Relaxed structures from a DFT study of a free-standing (-101) film of 8 cation layers cut from monoclinic (P21/c) ZrO2; with 1 HCl taken up on each face per 35 Å² cell

They can include metastable forms, forms that only their symmetry keeps from distorting, and reference structures, such as a clean host or a free molecule. Many lattices were held, and may come from another functional. Learned potentials proposed many of the starting structures, and made any amorphous part.

A film (2 Cl, 2 H, 32 O and 16 Zr atoms), relaxed in r2SCAN+rVV10:
52
Lattice="5.2336 0 0 0 6.7597 0 0 0 33.2" pbc="T T F"
Cl 2.431 2.37 6.991
H 1.608 5.043 7.741
O 2.034 4.897 8.591
Zr 2.462 2.778 9.367
O 1.387 0.913 9.595
O 3.865 1.276 9.803
Zr 2.769 6.25 10.01
O 3.633 4.241 10.336
O 0.955 3.13 10.711
Zr 0.204 1.153 11.273
O 1.313 5.891 11.478
O 3.995 6.348 11.775
Zr 5.012 4.384 11.861
O 4.321 2.473 12.446
O 1.728 1.319 12.718
Zr 2.391 6.14 13.377
O 1.335 4.153 13.493
O 3.875 4.618 13.73
Zr 2.82 2.64 13.858
O 3.489 0.69 14.506
O 0.864 6.335 14.72
Zr 0.203 4.375 15.337
O 1.259 2.39 15.481
O 3.951 2.867 15.718
Zr 5.006 0.888 15.88
O 4.347 5.687 16.502
O 1.73 4.578 16.7
Zr 2.39 2.616 17.32
O 1.335 0.639 17.481
O 3.876 1.115 17.719
Zr 2.819 5.891 17.864
O 3.481 3.93 18.48
O 0.872 2.815 18.693
Zr 0.204 0.867 19.342
O 1.259 5.649 19.47
O 3.952 6.113 19.707
Zr 5.007 4.125 19.823
O 4.345 2.188 20.482
O 1.704 1.035 20.756
Zr 2.396 5.884 21.339
O 1.379 3.919 21.426
O 3.93 4.375 21.722
Zr 2.822 2.357 21.928
O 3.576 0.377 22.486
O 1.02 6.026 22.867
Zr 0.153 4.017 23.19
O 1.25 2.232 23.397
O 4.005 2.593 23.606
Zr 5.081 0.729 23.833
O 4.648 5.369 24.608
H 4.221 5.224 25.457
Cl 5.053 1.135 26.209
